Relaxed point defects in NaS4Nb2Cu (P3m1)

Each is one defect in a periodic cell, named by the atoms that it adds and removes. Nearby atoms may have rearranged, and its site needn't be the most stable one. Unless it was free, the lattice is the bulk crystal's, which may come from another functional.

S in place of one Nb atom (Cu9Na9Nb17S37, charge -3), loosely relaxed in r2SCAN:
72
Lattice="10.1898 0 0 5.0949 8.8246 0 0 0 13.7659" pbc="T T T"
Na 10.134 0.094 0.079
S 10.055 2.326 1.606
S 3.364 1.908 1.903
S 6.729 1.947 1.896
S 5.064 4.89 1.943
S 11.872 4.937 1.882
S 8.407 4.973 1.908
S 10.133 7.837 1.91
S 13.551 7.827 1.896
S 6.78 7.775 2.036
S 0.911 0.423 3.428
Nb 11.752 2.944 3.374
Nb 8.432 2.977 3.385
Nb 11.845 8.804 3.439
Nb 5.04 2.905 3.476
Nb 10.162 5.879 3.463
Nb 13.545 5.866 3.46
Nb 6.778 5.809 3.554
Nb 8.487 8.704 3.585
S 11.871 4.85 5.022
S 6.776 1.941 5.057
S 3.325 1.964 5.124
S 5.015 4.837 5.101
S 8.481 4.806 5.052
S 10.25 7.838 5.115
S 10.14 2.175 5.194
S 13.486 7.767 5.155
S 7.159 7.508 5.516
Cu 1.37 0.703 6.435
Cu 5.059 1.073 6.417
Cu 6.697 3.863 6.424
Cu 8.971 0.709 6.496
Cu 3.303 3.918 6.475
Cu 10.18 4.135 6.537
Cu 11.977 6.871 6.544
Cu 5.127 7.311 6.47
Cu 8.93 6.522 6.593
S 1.693 0.976 8.638
S 5.084 0.97 8.623
S 8.491 0.978 8.633
S 6.784 3.93 8.62
S 5.083 6.865 8.647
S 3.377 3.929 8.653
S 10.198 3.946 8.695
S 8.549 6.83 8.716
S 11.869 6.835 8.7
Nb 3.398 0.002 10.2
Nb 6.795 0.005 10.192
Nb 10.191 0.007 10.203
Nb 1.701 2.934 10.209
Nb 5.089 2.938 10.176
Nb 8.485 2.947 10.187
Nb 3.405 5.891 10.215
Nb 6.792 5.896 10.193
Nb 10.202 5.879 10.27
S 6.756 3.929 11.739
S 1.691 0.966 11.78
S 5.09 0.98 11.763
S 8.478 0.983 11.759
S 3.405 3.92 11.771
S 10.177 3.898 11.776
S 5.095 6.881 11.779
S 8.469 6.865 11.805
S 11.901 6.878 11.798
Na 8.357 3.008 13.62
Na 5.054 2.927 13.722
Na 11.901 2.973 13.668
Na 10.17 5.839 13.725
Na 6.726 5.884 13.697
Na 13.579 5.932 13.736
Na 8.464 8.812 13.722
Na 11.891 8.795 13.743

S in place of one Nb atom (Cu9Na9Nb17S37, charge -5), loosely relaxed in r2SCAN:
72
Lattice="10.1898 0 0 5.0949 8.8246 0 0 0 13.7659" pbc="T T T"
Na 10.036 5.961 0.019
Na 5.212 8.753 0.354
S 7.338 7.558 1.378
S 11.818 4.937 1.831
S 3.291 1.963 1.928
S 6.72 1.993 1.9
S 10.12 2.085 1.92
S 5.062 4.995 1.927
S 13.424 7.814 1.876
S 10.206 7.899 1.94
S 8.414 4.859 1.965
Nb 10.183 5.872 3.449
Nb 6.794 6.174 3.422
Nb 8.317 8.686 3.431
Nb 6.747 0.065 3.483
Nb 8.389 2.914 3.485
Nb 5.03 2.964 3.457
Nb 11.787 3.078 3.464
Nb 13.42 5.871 3.452
S 5.8 8.425 3.467
S 8.393 4.909 5.003
S 10.158 7.901 5.011
S 3.297 2.002 5.078
S 6.677 2.028 5.115
S 11.865 4.926 5.102
S 5.035 4.977 5.057
S 10.123 2.254 5.286
S 13.317 7.731 5.29
S 7.264 7.593 5.653
Cu 1.362 0.763 6.348
Cu 5.002 1.006 6.422
Cu 6.671 3.959 6.441
Cu 5.138 7.308 6.385
Cu 8.98 0.693 6.452
Cu 3.539 3.883 6.458
Cu 10.028 4.196 6.543
Cu 9.04 6.549 6.612
Cu 11.605 6.833 6.556
S 1.707 0.988 8.621
S 5.102 0.969 8.62
S 8.512 0.971 8.62
S 3.387 3.931 8.645
S 6.809 3.924 8.625
S 5.095 6.857 8.624
S 10.206 3.961 8.711
S 8.568 6.821 8.722
S 11.867 6.834 8.716
Nb 3.41 0.011 10.189
Nb 6.825 0.003 10.192
Nb 1.707 2.938 10.21
Nb 5.102 2.947 10.17
Nb 8.515 2.93 10.195
Nb 3.417 5.891 10.214
Nb 6.798 5.886 10.19
Nb 5.116 8.821 10.188
Nb 10.214 5.875 10.288
S 5.132 1.004 11.738
S 6.794 3.885 11.74
S 1.692 0.974 11.767
S 8.524 0.964 11.769
S 3.408 3.914 11.779
S 10.184 3.9 11.813
S 5.102 6.877 11.774
S 8.478 6.874 11.768
S 11.909 6.881 11.812
Na 3.522 0.148 13.584
Na 6.744 5.719 13.596
Na 6.821 0.011 13.731
Na 8.489 2.911 13.745
Na 11.811 2.933 13.741
Na 13.552 5.933 13.736
Na 5.043 2.978 13.759

S in place of one Nb atom (Cu9Na9Nb17S37, charge +2, atomic moments summing to 0.8 μB), loosely relaxed in r2SCAN:
72
Lattice="10.1898 0 0 5.0949 8.8246 0 0 0 13.7659" pbc="T T T"
S 3.398 1.946 1.973
S 6.786 1.944 1.977
S 10.184 1.946 1.958
S 5.094 4.878 1.978
S 8.487 4.898 1.965
S 11.886 4.897 1.961
S 6.787 7.837 1.968
S 10.188 7.838 1.978
S 13.585 7.837 1.968
Nb 5.088 2.918 3.534
Nb 8.481 2.931 3.514
Nb 11.878 2.931 3.51
Nb 3.392 5.867 3.514
Nb 6.782 5.87 3.518
Nb 10.182 5.87 3.518
Nb 5.087 8.81 3.516
Nb 8.48 8.806 3.529
Nb 11.885 8.804 3.532
S 10.186 1.973 5.138
S 5.094 4.9 5.149
S 8.489 4.905 5.149
S 11.89 4.904 5.146
S 3.372 1.949 5.155
S 6.812 1.947 5.166
S 6.777 7.831 5.155
S 10.191 7.821 5.17
S 13.605 7.82 5.154
Cu 8.542 0.945 6.438
Cu 1.66 0.978 6.44
Cu 5.079 0.984 6.404
Cu 3.395 3.92 6.433
Cu 6.782 3.921 6.435
Cu 10.192 3.94 6.437
Cu 5.102 6.797 6.527
Cu 8.46 6.865 6.47
Cu 11.91 6.866 6.471
S 1.75 1.004 8.611
S 5.079 1.016 8.605
S 8.404 1.003 8.605
S 3.402 3.916 8.623
S 6.783 3.918 8.628
S 10.186 3.964 8.619
S 5.095 6.809 8.689
S 8.466 6.868 8.656
S 11.912 6.87 8.657
S 10.173 0.896 10.078
Nb 3.466 0.026 10.179
Nb 6.713 0.027 10.179
Nb 5.09 2.946 10.188
Nb 1.729 2.987 10.176
Nb 8.469 2.976 10.174
Nb 3.444 5.828 10.197
Nb 6.752 5.83 10.196
Nb 10.199 5.902 10.185
S 1.755 0.993 11.733
S 8.405 0.993 11.739
S 8.475 6.869 11.735
S 11.905 6.871 11.735
S 5.082 1.002 11.773
S 3.387 3.895 11.767
S 6.803 3.893 11.757
S 10.185 3.941 11.755
S 5.098 6.749 11.792
Na 5.088 8.766 13.635
Na 5.094 2.948 13.738
Na 8.494 2.93 13.736
Na 11.879 2.928 13.734
Na 3.415 5.869 13.726
Na 6.775 5.867 13.726
Na 10.186 5.892 13.722
Na 8.486 8.801 13.745
Na 11.876 8.802 13.749

S in place of one Nb atom (Cu9Na9Nb17S37, charge -2, atomic moments summing to 0.8 μB), loosely relaxed in r2SCAN:
72
Lattice="10.1898 0 0 5.0949 8.8246 0 0 0 13.7659" pbc="T T T"
Na 10.124 0.085 0.06
S 10.042 2.324 1.645
S 3.371 1.915 1.91
S 6.74 1.937 1.917
S 11.865 4.942 1.895
S 8.41 4.995 1.916
S 10.132 7.838 1.934
S 13.543 7.824 1.926
S 5.064 4.882 1.95
S 6.785 7.779 2.022
S 0.919 0.398 3.407
Nb 11.767 2.947 3.379
Nb 8.452 3.013 3.398
Nb 5.047 2.902 3.49
Nb 10.156 5.883 3.482
Nb 13.553 5.856 3.473
Nb 11.856 8.77 3.465
Nb 6.764 5.811 3.56
Nb 8.478 8.714 3.587
S 11.872 4.847 5.035
S 6.798 1.931 5.054
S 3.319 1.96 5.131
S 5.023 4.838 5.114
S 8.463 4.826 5.078
S 10.224 7.848 5.12
S 10.138 2.152 5.16
S 13.5 7.765 5.156
S 7.154 7.526 5.518
Cu 1.403 0.719 6.431
Cu 5.065 1.088 6.421
Cu 6.69 3.844 6.434
Cu 8.978 0.712 6.504
Cu 3.31 3.915 6.479
Cu 10.179 4.112 6.525
Cu 11.951 6.867 6.517
Cu 5.14 7.298 6.472
Cu 8.929 6.538 6.604
S 1.69 0.98 8.637
S 5.083 0.972 8.621
S 8.49 0.979 8.632
S 6.781 3.927 8.623
S 5.082 6.864 8.644
S 3.375 3.928 8.652
S 10.192 3.943 8.686
S 8.542 6.831 8.719
S 11.864 6.837 8.684
Nb 3.395 0.004 10.196
Nb 6.793 0.004 10.185
Nb 10.189 0.007 10.199
Nb 1.697 2.937 10.203
Nb 5.086 2.938 10.175
Nb 8.484 2.946 10.185
Nb 6.788 5.893 10.192
Nb 13.591 5.894 10.205
Nb 10.201 5.879 10.26
S 6.757 3.927 11.738
S 1.686 0.969 11.775
S 5.09 0.978 11.758
S 8.475 0.981 11.755
S 3.4 3.922 11.764
S 10.175 3.9 11.772
S 5.091 6.881 11.774
S 8.469 6.865 11.798
S 11.9 6.878 11.789
Na 8.367 3.005 13.611
Na 5.057 2.926 13.705
Na 11.895 2.974 13.665
Na 6.727 5.881 13.686
Na 10.173 5.851 13.705
Na 13.58 5.924 13.727
Na 8.466 8.819 13.703
Na 11.893 8.797 13.73

S in place of one Nb atom (Cu9Na9Nb17S37, charge -4, atomic moments summing to 0.8 μB), loosely relaxed in r2SCAN:
72
Lattice="10.1898 0 0 5.0949 8.8246 0 0 0 13.7659" pbc="T T T"
Na 10.038 5.962 0.009
Na 5.217 8.753 0.305
S 7.341 7.546 1.386
S 3.283 1.966 1.934
S 6.715 1.994 1.911
S 10.124 2.069 1.94
S 11.812 4.945 1.854
S 5.05 4.998 1.935
S 13.453 7.83 1.915
S 8.427 4.86 1.974
S 10.211 7.893 1.956
Nb 6.804 6.155 3.424
S 5.804 8.44 3.444
Nb 8.315 8.681 3.43
Nb 6.76 0.057 3.496
Nb 8.402 2.913 3.487
Nb 5.015 2.971 3.461
Nb 11.78 3.068 3.473
Nb 10.176 5.877 3.473
Nb 13.424 5.884 3.464
S 8.376 4.901 5.007
S 10.144 7.923 5.023
S 3.287 1.995 5.077
S 6.677 2.036 5.102
S 11.869 4.922 5.12
S 5.035 4.985 5.056
S 10.122 2.234 5.279
S 13.34 7.744 5.289
S 7.236 7.596 5.607
Cu 1.377 0.764 6.355
Cu 5.002 1.029 6.431
Cu 6.658 3.961 6.449
Cu 5.141 7.288 6.397
Cu 8.98 0.696 6.475
Cu 3.565 3.864 6.461
Cu 10.04 4.168 6.531
Cu 11.635 6.835 6.537
Cu 9.034 6.554 6.598
S 1.706 0.986 8.62
S 5.103 0.974 8.623
S 8.509 0.971 8.627
S 3.388 3.929 8.642
S 6.805 3.921 8.629
S 5.095 6.857 8.626
S 10.199 3.962 8.701
S 8.562 6.823 8.714
S 11.86 6.837 8.705
Nb 3.409 0.012 10.187
Nb 6.821 0.002 10.191
Nb 1.704 2.94 10.203
Nb 5.099 2.95 10.173
Nb 8.513 2.931 10.194
Nb 3.412 5.892 10.206
Nb 6.799 5.884 10.189
Nb 5.115 8.822 10.189
Nb 10.209 5.879 10.281
S 5.13 1.003 11.737
S 6.793 3.884 11.74
S 1.692 0.977 11.763
S 8.522 0.964 11.768
S 3.4 3.919 11.774
S 10.183 3.902 11.808
S 5.097 6.874 11.768
S 8.476 6.875 11.762
S 11.905 6.881 11.807
Na 3.522 0.138 13.58
Na 6.743 5.72 13.586
Na 6.827 0.01 13.733
Na 8.491 2.907 13.741
Na 11.813 2.941 13.738
Na 5.039 2.977 13.749
Na 13.549 5.938 13.735

One Cu vacancy (Cu18Na19Nb38S76, charge -1), relaxed in r2SCAN:
151
Lattice="-11.8881 -8.8246 0 -13.5864 5.8831 0 -6.7932 0 -13.7659" pbc="T T T"
S -22.075 -6.873 -11.805
S -18.68 -6.865 -11.827
S -15.286 -6.866 -11.826
S -27.164 -3.928 -11.81
S -23.77 -3.927 -11.802
S -20.374 -3.922 -11.806
S -16.982 -3.915 -11.81
S -13.59 -3.924 -11.806
S -25.474 -0.99 -11.806
S -22.077 -0.983 -11.803
S -18.681 -0.977 -11.805
S -15.285 -0.979 -11.803
S -11.89 -0.987 -11.802
S -8.498 -0.988 -11.81
S -23.781 1.956 -11.805
S -20.384 1.962 -11.808
S -16.977 1.962 -11.808
S -13.581 1.959 -11.803
S -18.681 4.904 -11.829
Nb -20.365 -5.891 -10.253
Nb -16.982 -5.887 -10.26
Nb -13.598 -5.893 -10.253
Nb -28.873 -2.941 -10.261
Nb -6.788 0.001 -10.262
Nb -18.68 2.956 -10.256
Nb -25.473 -2.948 -10.247
Nb -22.071 -2.945 -10.247
Nb -18.677 -2.94 -10.249
Nb -15.286 -2.941 -10.248
Nb -11.892 -2.948 -10.246
Nb -23.779 -0.004 -10.248
Nb -20.378 0.004 -10.249
Nb -16.983 0.005 -10.248
Nb -13.585 -0.001 -10.246
Nb -10.187 -0.007 -10.246
Nb -22.081 2.941 -10.249
Nb -15.28 2.943 -10.248
Nb -11.88 2.938 -10.246
S -18.667 -6.873 -8.663
S -15.298 -6.874 -8.663
S -18.681 4.917 -8.667
S -27.179 -3.923 -8.61
S -23.77 -3.927 -8.612
S -20.364 -3.931 -8.613
S -16.983 -3.926 -8.612
S -13.6 -3.934 -8.613
S -10.194 -3.927 -8.613
S -25.485 -0.99 -8.614
S -22.076 -0.981 -8.613
S -18.681 -0.976 -8.614
S -15.287 -0.979 -8.613
S -11.89 -0.988 -8.612
S -8.482 -0.983 -8.612
S -20.379 1.974 -8.617
S -16.983 1.974 -8.616
S -13.58 1.959 -8.612
S -10.174 1.951 -8.613
Cu -18.668 -4.999 -7.292
Cu -15.293 -4.997 -7.292
Cu -22.07 -4.907 -7.289
Cu -11.893 -4.907 -7.289
Cu -23.782 -1.959 -7.29
Cu -20.376 -1.97 -7.29
Cu -16.984 -1.97 -7.289
Cu -13.591 -1.971 -7.289
Cu -10.177 -1.957 -7.291
Cu -27.249 -1.917 -7.293
Cu -6.696 -1.921 -7.285
Cu -22.071 0.987 -7.289
Cu -18.681 0.986 -7.288
Cu -15.289 0.989 -7.29
Cu -11.878 0.98 -7.289
Cu -8.411 1.02 -7.291
Cu -13.594 3.929 -7.291
Cu -17.077 3.962 -7.29
S -13.595 -7.846 -5.112
S -22.077 -4.905 -5.111
S -18.678 -4.912 -5.111
S -15.289 -4.912 -5.111
S -11.889 -4.905 -5.11
S -23.779 -1.962 -5.111
S -20.379 -1.966 -5.111
S -16.983 -1.965 -5.111
S -13.588 -1.965 -5.111
S -10.187 -1.963 -5.112
S -6.788 -1.957 -5.109
S -22.076 0.98 -5.11
S -18.682 0.979 -5.109
S -15.286 0.98 -5.111
S -11.886 0.978 -5.111
S -8.483 0.978 -5.111
S -5.096 0.977 -5.129
S -16.988 3.925 -5.11
S -13.588 3.921 -5.113
Nb -20.379 -5.887 -3.566
Nb -16.983 -5.913 -3.568
Nb -13.587 -5.887 -3.567
Nb -10.19 -5.885 -3.567
Nb -25.477 -2.945 -3.569
Nb -22.079 -2.945 -3.568
Nb -18.679 -2.947 -3.568
Nb -15.286 -2.946 -3.568
Nb -11.887 -2.945 -3.568
Nb -8.49 -2.943 -3.568
Nb -20.378 -0.005 -3.567
Nb -16.984 -0.004 -3.567
Nb -13.586 -0.003 -3.568
Nb -10.187 -0.004 -3.568
Nb -6.77 0.01 -3.567
Nb -3.42 0.009 -3.568
Nb -18.681 2.938 -3.565
Nb -15.285 2.94 -3.569
Nb -11.888 2.939 -3.568
S -13.593 -7.848 -1.996
S -18.677 -4.911 -1.995
S -15.288 -4.909 -1.995
S -11.889 -4.905 -1.993
S -8.489 -4.905 -1.993
S -23.779 -1.963 -1.995
S -20.378 -1.968 -1.994
S -16.982 -1.965 -1.994
S -13.587 -1.964 -1.994
S -10.188 -1.964 -1.994
S -6.791 -1.958 -1.994
S -18.682 0.976 -1.991
S -15.285 0.979 -1.994
S -11.887 0.977 -1.993
S -8.487 0.977 -1.995
S -5.094 0.977 -1.97
S -16.984 3.923 -1.995
S -13.587 3.92 -1.995
S -10.19 3.919 -1.993
Na -16.978 -5.884 -0.061
Na -13.592 -5.884 -0.069
Na -10.191 -5.881 -0.072
Na -18.675 -2.95 -0.07
Na -25.48 -2.942 -0.075
Na -22.077 -2.942 -0.073
Na -15.282 -2.944 -0.066
Na -11.887 -2.941 -0.069
Na -8.485 -2.943 -0.068
Na -5.096 -2.942 -0.067
Na -20.376 -0.008 -0.067
Na -16.985 -0.002 -0.066
Na -13.589 0 -0.065
Na -10.186 -0.006 -0.068
Na -6.796 0.001 -0.061
Na -3.398 -0.009 -0.063
Na -15.286 2.938 -0.07
Na -11.886 2.935 -0.068
Na -8.491 2.941 -0.069

One Na vacancy (Cu19Na18Nb38S76, charge -1), relaxed in r2SCAN:
151
Lattice="-11.8881 -8.8246 0 -13.5864 5.8831 0 -6.7932 0 -13.7659" pbc="T T T"
S -22.072 -6.869 -11.808
S -18.683 -6.884 -11.788
S -15.293 -6.868 -11.809
S -27.188 -3.918 -11.82
S -23.778 -3.925 -11.821
S -20.377 -3.937 -11.819
S -16.987 -3.937 -11.821
S -13.584 -3.923 -11.822
S -25.475 -0.978 -11.821
S -22.074 -0.981 -11.822
S -18.683 -0.983 -11.822
S -15.286 -0.982 -11.827
S -11.875 -0.977 -11.82
S -8.474 -0.97 -11.788
S -23.765 1.971 -11.819
S -20.379 1.969 -11.808
S -16.995 1.971 -11.821
S -13.588 1.962 -11.822
S -18.701 4.914 -11.788
Nb -16.991 -5.884 -10.251
Nb -13.586 -5.881 -10.263
Nb -25.477 -2.941 -10.266
Nb -22.075 -2.943 -10.266
Nb -18.68 -2.943 -10.266
Nb -15.286 -2.943 -10.269
Nb -11.886 -2.94 -10.265
Nb -23.772 0.004 -10.266
Nb -20.376 0.001 -10.262
Nb -16.983 0.002 -10.269
Nb -13.585 -0.002 -10.269
Nb -15.287 2.942 -10.266
Nb -11.889 2.941 -10.262
Nb -20.374 -5.886 -10.249
Nb -28.879 -2.944 -10.25
Nb -10.184 -0.004 -10.249
Nb -6.794 0.002 -10.237
Nb -22.077 2.95 -10.249
Nb -18.68 2.95 -10.25
S -18.683 -6.858 -8.603
S -15.285 -6.857 -8.623
S -27.172 -3.926 -8.63
S -23.776 -3.922 -8.634
S -20.379 -3.916 -8.626
S -16.983 -3.915 -8.627
S -13.588 -3.918 -8.632
S -10.192 -3.924 -8.626
S -25.472 -0.978 -8.635
S -22.074 -0.98 -8.633
S -18.677 -0.983 -8.631
S -15.287 -0.984 -8.635
S -11.895 -0.985 -8.626
S -8.496 -0.983 -8.603
S -20.377 1.956 -8.62
S -16.98 1.954 -8.627
S -13.59 1.954 -8.633
S -10.196 1.961 -8.62
S -18.68 4.901 -8.603
Cu -16.98 -7.838 -7.287
Cu -22.078 -4.898 -7.297
Cu -18.68 -4.891 -7.286
Cu -15.285 -4.895 -7.292
Cu -11.891 -4.901 -7.297
Cu -27.171 -1.96 -7.309
Cu -23.774 -1.959 -7.31
Cu -20.377 -1.956 -7.292
Cu -16.981 -1.957 -7.286
Cu -13.592 -1.96 -7.289
Cu -10.199 -1.964 -7.286
Cu -6.794 -1.966 -7.284
Cu -22.079 0.98 -7.293
Cu -18.678 0.976 -7.289
Cu -15.284 0.975 -7.292
Cu -11.894 0.978 -7.292
Cu -8.497 0.984 -7.285
Cu -16.978 3.915 -7.294
Cu -13.584 3.918 -7.309
S -13.591 -7.843 -5.136
S -22.074 -4.904 -5.119
S -18.679 -4.898 -5.108
S -15.29 -4.899 -5.113
S -11.89 -4.899 -5.119
S -23.772 -1.959 -5.136
S -20.376 -1.958 -5.113
S -16.983 -1.96 -5.105
S -13.592 -1.961 -5.108
S -10.192 -1.96 -5.108
S -6.797 -1.962 -5.107
S -22.076 0.981 -5.113
S -18.682 0.977 -5.109
S -15.286 0.975 -5.112
S -11.891 0.976 -5.113
S -8.492 0.979 -5.107
S -5.098 0.983 -5.111
S -16.987 3.918 -5.117
S -13.587 3.915 -5.136
Nb -20.378 -5.884 -3.569
Nb -16.981 -5.885 -3.565
Nb -13.588 -5.891 -3.582
Nb -10.191 -5.891 -3.582
Nb -25.475 -2.943 -3.599
Nb -22.083 -2.939 -3.582
Nb -18.684 -2.941 -3.562
Nb -15.285 -2.945 -3.562
Nb -11.891 -2.941 -3.569
Nb -8.495 -2.946 -3.564
Nb -20.383 -0.003 -3.565
Nb -16.982 0.001 -3.562
Nb -13.588 0.001 -3.565
Nb -10.193 0.001 -3.565
Nb -6.791 -0.001 -3.564
Nb -3.391 0.002 -3.582
Nb -18.683 2.938 -3.569
Nb -15.279 2.943 -3.581
Nb -11.894 2.944 -3.583
S -13.563 -7.859 -2.033
S -18.681 -4.906 -1.992
S -15.272 -4.915 -1.992
S -11.89 -4.911 -2.007
S -8.506 -4.916 -1.993
S -23.8 -1.977 -2.033
S -20.396 -1.968 -1.992
S -16.983 -1.962 -1.987
S -13.586 -1.96 -1.992
S -10.194 -1.961 -1.992
S -6.794 -1.965 -1.993
S -18.686 0.98 -1.991
S -15.282 0.996 -1.991
S -11.893 0.997 -1.993
S -8.49 0.982 -1.993
S -5.079 0.974 -1.993
S -16.978 3.924 -2.007
S -13.587 3.948 -2.033
S -10.196 3.924 -2.008
Na -13.526 -5.99 -0.076
Na -10.25 -5.988 -0.077
Na -16.97 -5.891 -0.072
Na -15.275 -2.96 -0.073
Na -11.891 -2.958 -0.077
Na -8.498 -2.96 -0.076
Na -22.194 -2.946 -0.077
Na -18.696 -2.945 -0.073
Na -5.083 -2.929 -0.076
Na -20.393 -0.012 -0.071
Na -16.976 0.016 -0.074
Na -13.585 0.012 -0.073
Na -10.202 0.017 -0.076
Na -6.779 0.002 -0.076
Na -3.281 0.002 -0.078
Na -8.505 2.949 -0.076
Na -15.227 3.043 -0.076
Na -11.952 3.048 -0.077
